Relaxed structures from a DFT study of interstitial O in a stack of monoclinic HfO2(010) between Mo(110) electrodes

They can include metastable forms and reference structures, such as a clean host or a free molecule. Learned potentials proposed many of the starting structures, and made any amorphous part.

A periodic cell (Hf56Mo75O113), relaxed in r2SCAN:
244
Lattice="10.59 0 0 -1.6816 10.0883 0 0.6864 0.2743 29.7696" pbc="T T T"
Mo 1.247 3.612 0.028
Mo 6.819 7.642 0.017
Mo 9.156 2.914 0.058
Mo 1.414 6.336 0.103
Mo 1.705 8.922 0.056
Mo 9.009 0.224 0.158
Mo 6.691 5.035 0.153
Mo 4.966 0.607 2.13
Mo 5.181 3.288 2.145
Mo 2.749 5.318 2.14
Mo 3.032 8.01 2.144
Mo 7.621 1.257 2.16
Mo -0.193 1.941 2.227
Mo 2.475 2.625 2.181
Mo 7.925 3.983 2.172
Mo -0.018 4.628 2.191
Mo 5.412 5.964 2.176
Mo 8.168 6.706 2.199
Mo 0.271 7.287 2.186
Mo 5.712 8.672 2.159
Mo 8.453 9.364 2.194
Mo 0.554 10.018 2.175
Mo 8.867 0.268 4.404
Mo 1.006 0.936 4.388
Mo 3.717 1.624 4.361
Mo 6.424 2.299 4.358
Mo 9.122 2.96 4.391
Mo 1.264 3.633 4.365
Mo 3.962 4.311 4.364
Mo 6.675 4.992 4.391
Mo 9.39 5.643 4.404
Mo 1.504 6.309 4.37
Mo 4.234 7.003 4.379
Mo 6.941 7.666 4.376
Mo -0.95 8.341 4.43
Mo 1.769 9.006 4.359
Mo 4.476 9.688 4.38
Mo 4.934 0.593 6.548
Mo 2.973 7.993 6.534
Mo 7.64 1.27 6.575
Mo 10.383 1.951 6.588
Mo 2.525 2.641 6.562
Mo 5.209 3.307 6.587
Mo 7.905 3.97 6.593
Mo 0.023 4.658 6.6
Mo 2.724 5.314 6.562
Mo 5.465 6.005 6.6
Mo 0.289 7.352 6.605
Mo 8.394 9.331 6.636
Mo 0.561 10.057 6.59
Mo 8.139 6.661 6.693
Mo 5.698 8.69 6.659
Mo 4.036 7.004 8.635
Mo 0.987 1.006 8.712
Mo 6.347 2.263 8.684
Mo 9.11 2.896 8.688
Mo 1.395 3.597 8.736
Mo 9.532 5.579 8.724
Mo 1.821 9.004 8.685
Mo 8.878 0.399 8.783
Mo 3.802 1.695 8.843
Mo 3.906 4.353 8.8
Mo -0.885 8.445 8.761
Mo 4.529 9.727 8.805
Mo 6.493 5.083 8.861
Mo 1.398 6.2 8.954
Mo 7.088 7.56 8.99
O 3.431 8.548 10.241
O 6.121 9.271 10.233
O 6.746 3.524 10.369
O 9.38 4.118 10.385
O 0.53 9.123 10.384
O 8.503 8.18 10.505
O 6.631 6.259 10.71
O 3.554 1.428 10.833
O 1.442 6.467 10.966
Hf 0.009 2.615 11.271
Hf 4.959 7.44 11.294
Hf 5.2 2.54 11.409
Hf -0.38 7.446 11.422
Hf 2.628 4.92 11.604
Hf 7.883 4.746 11.722
Hf 2.072 9.726 11.746
Hf 7.498 9.714 11.758
O 5.52 0.731 12.284
O 0.193 0.819 12.264
O 4.394 5.857 12.341
O 9.647 5.816 12.42
O 1.31 3.524 12.595
O 9.25 3.365 12.841
O 3.948 3.455 12.816
O 6.031 8.43 12.754
O 6.585 3.451 12.85
O 3.354 8.399 12.913
O 0.705 8.459 12.868
O 8.672 8.457 12.99
O 8.135 0.792 13.168
O 2.851 0.776 13.291
O 7.156 5.848 13.315
O 1.932 5.797 13.398
Hf 0.121 4.838 13.895
Hf 5.385 4.855 13.91
Hf 4.708 9.815 13.858
Hf -0.585 9.858 13.922
Hf 8.03 2.527 14.308
Hf 2.749 2.55 14.309
Hf 1.994 7.579 14.36
Hf 7.277 7.586 14.371
O 6.281 1.485 14.925
O 0.97 1.552 14.898
O 0.13 6.584 14.96
O 5.417 6.602 14.961
O 1.515 3.935 15.434
O 4.162 3.949 15.361
O 9.457 3.951 15.359
O 3.389 9.004 15.395
O 6.041 8.992 15.432
O 8.687 9.014 15.428
O 6.801 3.941 15.464
O 0.728 8.999 15.468
O 3.634 1.544 15.849
O 8.938 1.522 15.841
O 2.799 6.58 15.93
O 8.103 6.564 15.892
Hf 0.108 2.573 16.476
Hf 5.417 2.557 16.472
Hf -0.702 7.608 16.51
Hf 4.581 7.614 16.514
Hf 2.826 4.805 16.928
Hf 8.118 4.797 16.923
Hf 2.013 9.867 16.921
Hf 7.308 9.865 16.918
O 10.752 0.822 17.541
O 5.454 0.819 17.552
O 4.606 5.843 17.555
O 9.898 5.842 17.558
O 1.411 3.434 17.952
O 4.064 3.424 18.043
O 6.704 3.421 17.965
O 9.355 3.417 18.025
O 0.587 8.476 17.97
O 5.874 8.48 17.96
O 3.228 8.484 18.064
O 8.522 8.474 18.053
O 2.812 0.815 18.45
O 8.096 0.81 18.449
O 1.972 5.851 18.47
O 7.249 5.851 18.451
Hf 0.196 4.83 19.079
Hf 5.486 4.824 19.081
Hf -0.643 9.875 19.073
Hf 4.65 9.873 19.085
Hf 2.778 2.568 19.517
Hf 8.074 2.566 19.506
Hf 1.934 7.61 19.523
Hf 7.226 7.606 19.51
O 1.015 1.542 20.128
O 0.164 6.588 20.138
O 5.45 6.581 20.147
O 6.307 1.533 20.155
O 9.494 3.967 20.528
O 8.651 9.005 20.534
O 1.563 3.968 20.637
O 4.205 3.966 20.567
O 6.853 3.962 20.634
O 0.708 9.009 20.638
O 3.359 9.008 20.566
O 6.001 8.995 20.644
O 8.968 1.536 21.017
O 8.102 6.579 21.04
O 3.655 1.551 21.059
O 2.806 6.585 21.073
Hf 0.145 2.59 21.659
Hf 5.442 2.584 21.673
Hf -0.725 7.628 21.663
Hf 4.577 7.607 21.69
Hf 2.866 4.835 22.126
Hf 8.143 4.826 22.1
Hf 1.999 9.871 22.101
Hf 7.289 9.873 22.079
O 5.454 0.833 22.737
O 10.761 0.811 22.686
O 4.646 5.851 22.748
O 9.924 5.851 22.695
O 6.752 3.435 23.14
O 9.387 3.415 23.143
O 1.469 3.468 23.139
O 0.547 8.507 23.147
O 3.193 8.487 23.242
O 5.831 8.481 23.179
O 8.484 8.468 23.18
O 4.113 3.449 23.266
O 8.099 0.783 23.617
O 2.88 0.782 23.689
O 2.023 5.883 23.698
O 7.292 5.867 23.682
Hf 0.212 4.873 24.234
Hf -0.708 9.897 24.245
Hf 5.537 4.823 24.301
Hf 4.592 9.896 24.266
Hf 2.848 2.56 24.686
Hf 8.169 2.55 24.658
Hf 1.849 7.658 24.711
Hf 7.183 7.653 24.69
O 1.076 1.6 25.168
O 0.087 6.645 25.245
O 6.415 1.497 25.366
O 5.406 6.59 25.357
O 9.527 4.001 25.575
O 8.519 9.068 25.647
O 6.939 3.884 25.792
O 4.315 4.035 25.84
O 3.227 9.066 25.776
O 1.622 3.931 25.906
O 0.562 8.984 25.873
O 5.874 8.986 25.891
O 9.251 1.492 26.091
O 3.884 1.677 26.24
O 2.688 6.657 26.337
O 7.992 6.688 26.314
Hf 4.446 7.67 26.804
Hf 0.345 2.558 26.891
Hf 9.736 7.692 26.867
Hf 5.694 2.558 26.994
Hf 8.296 4.834 27.159
Hf 2.972 4.856 27.196
Hf 1.576 10.141 27.229
Hf 7.005 10.055 27.215
O 1.519 1.03 27.602
O 10.051 5.832 27.625
O 7.23 1.34 27.912
O 9.35 3.268 27.928
O 4.539 6.007 28.059
O 6.643 4.123 28.299
O 8.537 9.076 28.303
O 4.977 0.372 28.374
Mo 1.734 1.308 29.627
Mo 4.606 4.502 29.649
Mo 10.079 6.033 29.611
Mo 5.06 10.007 29.552
Mo 7.195 2.511 29.749
Mo 5.001 7.314 29.71
Mo -0.264 8.592 29.695
Mo 4.353 1.899 29.756

A periodic cell (Hf56Mo75O113), relaxed in r2SCAN:
244
Lattice="10.59 0 0 -1.6816 10.0883 0 0.6864 0.2743 29.7696" pbc="T T T"
Mo 1.258 3.595 0.024
Mo 6.828 7.619 0.012
Mo 9.161 2.896 0.058
Mo 1.423 6.312 0.099
Mo 1.713 8.898 0.055
Mo 9.02 0.203 0.154
Mo 6.696 5.007 0.16
Mo 4.982 0.582 2.126
Mo 5.192 3.258 2.149
Mo 2.761 5.291 2.138
Mo 3.041 7.984 2.145
Mo 7.633 1.232 2.158
Mo -0.18 1.916 2.229
Mo 2.487 2.596 2.182
Mo 7.94 3.959 2.172
Mo -0.004 4.601 2.195
Mo 5.42 5.936 2.175
Mo 8.182 6.676 2.194
Mo 0.281 7.262 2.187
Mo 5.726 8.645 2.158
Mo 8.466 9.339 2.193
Mo 0.57 9.994 2.168
Mo 8.882 0.233 4.407
Mo 1.022 0.908 4.385
Mo 3.73 1.591 4.364
Mo 6.439 2.272 4.359
Mo 9.134 2.923 4.403
Mo 1.275 3.605 4.375
Mo 3.975 4.28 4.366
Mo 6.683 4.955 4.389
Mo 9.404 5.612 4.41
Mo 1.521 6.276 4.376
Mo 4.244 6.968 4.376
Mo 6.956 7.633 4.367
Mo -0.921 8.313 4.412
Mo 1.791 8.977 4.352
Mo 4.496 9.661 4.385
Mo 4.962 0.558 6.547
Mo 2.993 7.96 6.53
Mo 7.675 1.233 6.6
Mo 10.386 1.914 6.597
Mo 2.539 2.607 6.568
Mo 5.223 3.272 6.596
Mo 7.926 3.935 6.623
Mo 0.035 4.614 6.602
Mo 2.741 5.277 6.57
Mo 5.479 5.971 6.604
Mo 0.32 7.317 6.597
Mo 5.71 8.643 6.646
Mo 8.425 9.299 6.615
Mo 0.571 10.018 6.59
Mo 8.154 6.614 6.65
Mo 8.894 0.256 8.742
Mo 1.109 0.891 8.68
Mo 6.351 2.235 8.683
Mo 9.173 2.864 8.729
Mo 1.385 3.529 8.741
Mo 9.504 5.607 8.747
Mo 4.014 6.972 8.654
Mo 1.854 9.004 8.697
Mo 3.925 4.326 8.802
Mo -0.931 8.291 8.786
Mo 4.529 9.671 8.804
Mo 3.829 1.66 8.851
Mo 6.507 5.047 8.859
Mo 1.416 6.169 8.911
Mo 7.059 7.588 8.887
O 3.453 8.498 10.27
O 0.479 9.155 10.342
O 6.186 9.151 10.257
O 6.788 3.498 10.372
O 9.406 4.215 10.369
O 8.99 1.502 10.558
O 6.738 6.298 10.681
O 3.562 1.451 10.848
O 1.447 6.463 10.961
Hf 0.004 2.639 11.302
Hf 5.041 7.434 11.262
Hf 5.218 2.555 11.41
Hf -0.316 7.417 11.381
Hf 2.657 4.941 11.609
Hf 7.898 4.759 11.722
Hf 2.088 9.741 11.734
Hf 7.386 9.913 11.805
O 5.546 0.743 12.276
O 0.255 0.837 12.264
O 4.416 5.888 12.338
O 9.638 5.852 12.43
O 1.328 3.555 12.62
O 3.961 3.479 12.819
O 0.707 8.485 12.844
O 5.992 8.505 12.775
O 8.631 8.484 12.785
O 9.256 3.407 12.86
O 6.591 3.476 12.86
O 3.322 8.45 12.954
O 2.88 0.79 13.295
O 8.132 0.837 13.264
O 7.14 5.881 13.289
O 1.94 5.832 13.395
Hf 0.132 4.865 13.896
Hf 5.381 4.878 13.913
Hf 4.671 9.838 13.899
Hf -0.584 9.87 13.862
Hf 2.746 2.564 14.302
Hf 8.019 2.596 14.343
Hf 7.272 7.622 14.321
Hf 1.988 7.61 14.365
O 6.264 1.53 14.941
O 0.97 1.561 14.88
O 0.127 6.609 14.955
O 5.422 6.634 14.95
O 8.676 9.02 15.33
O 1.51 3.954 15.434
O 4.155 3.97 15.362
O 9.455 3.983 15.364
O 3.385 9.031 15.425
O 6.035 9.014 15.438
O 6.791 3.986 15.474
O 0.722 9.02 15.464
O 3.62 1.568 15.862
O 8.93 1.558 15.855
O 2.803 6.599 15.928
O 8.094 6.596 15.866
Hf 0.112 2.586 16.465
Hf 5.402 2.581 16.485
Hf -0.714 7.636 16.488
Hf 4.584 7.626 16.518
Hf 2.822 4.823 16.925
Hf 8.118 4.838 16.923
Hf 2.001 9.886 16.923
Hf 7.298 9.889 16.907
O 10.759 0.826 17.516
O 5.442 0.842 17.563
O 4.608 5.855 17.553
O 9.894 5.875 17.551
O 1.407 3.447 17.949
O 4.056 3.445 18.049
O 6.702 3.442 17.967
O 9.355 3.442 18.022
O 0.578 8.491 17.965
O 5.868 8.497 17.964
O 8.511 8.497 18.024
O 3.223 8.499 18.069
O 8.094 0.824 18.44
O 2.806 0.829 18.458
O 1.966 5.866 18.467
O 7.245 5.874 18.451
Hf 0.189 4.844 19.071
Hf 5.482 4.838 19.085
Hf -0.648 9.889 19.066
Hf 4.641 9.886 19.085
Hf 2.771 2.582 19.518
Hf 8.072 2.583 19.5
Hf 1.928 7.624 19.521
Hf 7.221 7.627 19.506
O 1.004 1.555 20.119
O 0.158 6.6 20.134
O 5.449 6.596 20.147
O 6.307 1.546 20.155
O 9.49 3.979 20.525
O 8.646 9.013 20.52
O 1.556 3.981 20.634
O 4.202 3.977 20.57
O 6.85 3.975 20.631
O 0.701 9.021 20.635
O 3.354 9.019 20.568
O 5.996 9.01 20.644
O 8.964 1.546 21.012
O 8.095 6.591 21.037
O 3.648 1.563 21.061
O 2.802 6.595 21.07
Hf 0.14 2.6 21.656
Hf 5.438 2.591 21.673
Hf -0.731 7.636 21.66
Hf 4.572 7.616 21.691
Hf 2.862 4.844 22.125
Hf 8.139 4.837 22.097
Hf 1.994 9.88 22.1
Hf 7.285 9.885 22.077
O 5.45 0.839 22.736
O 10.76 0.818 22.68
O 4.642 5.858 22.747
O 9.921 5.859 22.692
O 6.748 3.441 23.138
O 9.383 3.423 23.141
O 1.466 3.473 23.137
O 0.543 8.513 23.145
O 3.189 8.494 23.241
O 5.827 8.487 23.179
O 8.479 8.477 23.176
O 4.109 3.456 23.266
O 8.096 0.789 23.614
O 2.877 0.786 23.69
O 2.018 5.888 23.696
O 7.287 5.872 23.68
Hf 0.208 4.876 24.232
Hf -0.711 9.902 24.244
Hf 5.533 4.827 24.3
Hf 4.588 9.899 24.265
Hf 2.847 2.563 24.688
Hf 8.167 2.555 24.658
Hf 1.847 7.662 24.71
Hf 7.18 7.657 24.689
O 1.073 1.604 25.167
O 0.085 6.647 25.243
O 6.413 1.501 25.363
O 5.403 6.593 25.357
O 9.524 4.002 25.574
O 8.517 9.069 25.646
O 6.935 3.886 25.792
O 4.312 4.033 25.839
O 3.225 9.066 25.775
O 1.619 3.933 25.904
O 0.558 8.986 25.872
O 5.871 8.988 25.89
O 9.248 1.492 26.089
O 3.883 1.674 26.241
O 2.687 6.659 26.335
O 7.99 6.687 26.312
Hf 4.445 7.671 26.806
Hf 0.342 2.559 26.893
Hf 9.735 7.688 26.867
Hf 5.693 2.554 26.993
Hf 8.291 4.833 27.161
Hf 2.968 4.858 27.194
Hf 1.575 10.138 27.23
Hf 7.01 10.052 27.212
O 1.522 1.034 27.601
O 10.049 5.826 27.621
O 7.227 1.325 27.909
O 9.343 3.264 27.928
O 4.543 5.999 28.053
O 6.64 4.107 28.301
O 8.54 9.062 28.301
O 4.98 0.351 28.374
Mo 1.733 1.284 29.631
Mo 4.611 4.479 29.642
Mo 10.095 6.016 29.607
Mo 5.064 9.987 29.551
Mo 7.211 2.489 29.746
Mo 5.017 7.294 29.705
Mo -0.252 8.571 29.693
Mo 4.366 1.879 29.762
